Relaxed crystal structures

Si3CON2 (Pmc21), relaxed in r2SCAN:
{"group": "Pmc2_1", "cell": {"a": 5.92, "b": 5.257, "c": 4.86}, "sites": [["Si", "4c", 0.2465, 0.1588, 0.28], ["Si", "2b", 0.5, 0.6789, 0.2604], ["N", "4c", 0.2712, 0.1428, 0.6355], ["C", "2b", 0.5, 0.6577, 0.644], ["O", "2a", 0, 0.2751, 0.1935]]}

Ti4V3C2N5 (R-3m), relaxed in r2SCAN:
{"group": "R-3m", "cell": {"a": 2.967, "c": 50.917}, "sites": [["V", "3a", 0, 0, 0], ["V", "6c", 0, 0, 0.2871], ["Ti", "6c", 0, 0, 0.4275], ["Ti", "6c", 0, 0, 0.1425], ["C", "6c", 0, 0, 0.3566], ["N", "6c", 0, 0, 0.0707], ["N", "6c", 0, 0, 0.215], ["N", "3b", 0, 0, 0.5]]}

Ti7C2O3N2 (R-3m), relaxed in r2SCAN:
{"group": "R-3m", "cell": {"a": 3.01, "c": 52.582}, "sites": [["O", "3a", 0, 0, 0], ["Ti", "6c", 0, 0, 0.3595], ["C", "6c", 0, 0, 0.2852], ["Ti", "6c", 0, 0, 0.0699], ["O", "6c", 0, 0, 0.43], ["Ti", "6c", 0, 0, 0.2115], ["N", "6c", 0, 0, 0.1431], ["Ti", "3b", 0, 0, 0.5]]}

V4C3 (C2/c), relaxed in r2SCAN:
{"group": "C2/c", "cell": {"a": 5.779, "b": 11.646, "c": 5.055, "beta": 124.81}, "sites": [["V", "8f", 0.742, 0.194, 0.2481], ["V", "8f", 0.2694, 0.9336, 0.2782], ["C", "4e", 0, 0.3145, 0.25], ["C", "4e", 0, 0.5616, 0.25], ["C", "4e", 0, 0.8147, 0.25]]}

Ti4V3C2N5 (I4/mmm), relaxed in r2SCAN:
{"group": "I4/mmm", "cell": {"a": 2.967, "c": 29.425}, "sites": [["V", "2a", 0, 0, 0], ["C", "4e", 0, 0, 0.0697], ["Ti", "4e", 0, 0, 0.1403], ["N", "4e", 0, 0, 0.2138], ["Ti", "4e", 0, 0, 0.2859], ["N", "4e", 0, 0, 0.3586], ["V", "4e", 0, 0, 0.4317], ["N", "2b", 0, 0, 0.5]]}

Ti5Mo2C3N4 (R-3m), relaxed in r2SCAN:
{"group": "R-3m", "cell": {"a": 2.991, "c": 52.851}, "sites": [["C", "3a", 0, 0, 0], ["Mo", "6c", 0, 0, 0.3591], ["C", "6c", 0, 0, 0.05], ["Ti", "6c", 0, 0, 0.2597], ["N", "6c", 0, 0, 0.4303], ["Ti", "6c", 0, 0, 0.1206], ["N", "6c", 0, 0, 0.1897], ["Ti", "3b", 0, 0, 0.5]]}

Ti5Mo2C3N4 (R3m), relaxed in r2SCAN:
{"group": "R3m", "cell": {"a": 2.982, "c": 53.571}, "sites": [["C", "3a", 0, 0, 0], ["Mo", "3a", 0, 0, 0.6924], ["C", "3a", 0, 0, 0.0508], ["Ti", "3a", 0, 0, 0.7435], ["N", "3a", 0, 0, 0.4324], ["Ti", "3a", 0, 0, 0.1219], ["N", "3a", 0, 0, 0.8119], ["Ti", "3a", 0, 0, 0.5015], ["N", "3a", 0, 0, 0.1906], ["Ti", "3a", 0, 0, 0.8797], ["N", "3a", 0, 0, 0.57], ["Ti", "3a", 0, 0, 0.2599], ["C", "3a", 0, 0, 0.9497], ["Mo", "3a", 0, 0, 0.6401]]}
